Relaxed surfaces of Mg2BeN2 (I4/mmm)

Miller indices refer to the conventional cell with roughly a = 3.9 Å, c = 9.4 Å. A slab's termination, or an adsorbate's site, needn't be the most stable one. Unless it was free, the lattice is the bulk crystal's, which may come from another functional.

A (101) slab (4 Be, 8 Mg and 8 N atoms), relaxed in r2SCAN:
20
Lattice="3.902 0 0 -1.951 5.0233 0 0 0 26.9048" pbc="T T F"
Mg 0 1.638 7.352
N 1.951 2.179 7.541
Be 1.951 3.617 8.035
N 1.951 5.015 8.646
Mg 1.951 0.658 8.974
Mg 1.951 4.904 10.762
N 1.951 0.59 11.076
Be 1.951 2 11.659
N 1.951 3.408 12.244
Mg 0 4.126 12.555
Mg 1.951 3.366 14.35
N 0 4.085 14.661
Be 1.951 0.47 15.246
N 1.951 1.879 15.828
Mg 0 2.589 16.142
Mg 1.951 1.811 17.931
N 0 2.477 18.259
Be 0 3.876 18.869
N 1.951 0.29 19.364
Mg 0 0.831 19.553

A (100) slab (6 Be, 12 Mg and 12 N atoms), relaxed in r2SCAN:
30
Lattice="3.902 0 0 0 9.258 0 0 0 24.0749" pbc="T T F"
Be 0 0 7.093
N 0 1.524 7.197
Mg 1.951 2.089 7.237
Mg 1.951 7.169 7.237
N 0 7.734 7.197
Mg 0 2.341 9.116
N 1.951 3.103 9.094
Be 1.951 4.629 9.078
N 1.951 6.155 9.094
Mg 0 6.917 9.116
Be 0 0 11.049
N 0 1.528 11.063
Mg 1.951 2.312 11.061
Mg 1.951 6.946 11.061
N 0 7.73 11.063
Mg 0 2.317 13.014
N 1.951 3.101 13.012
Be 1.951 4.629 13.026
N 1.951 6.157 13.012
Mg 0 6.941 13.014
Be 0 0 14.996
N 0 1.526 14.981
Mg 1.951 2.288 14.959
Mg 1.951 6.97 14.959
N 0 7.732 14.981
Mg 0 2.54 16.838
Mg 0 6.718 16.838
N 1.951 3.105 16.878
N 1.951 6.153 16.878
Be 1.951 4.629 16.982
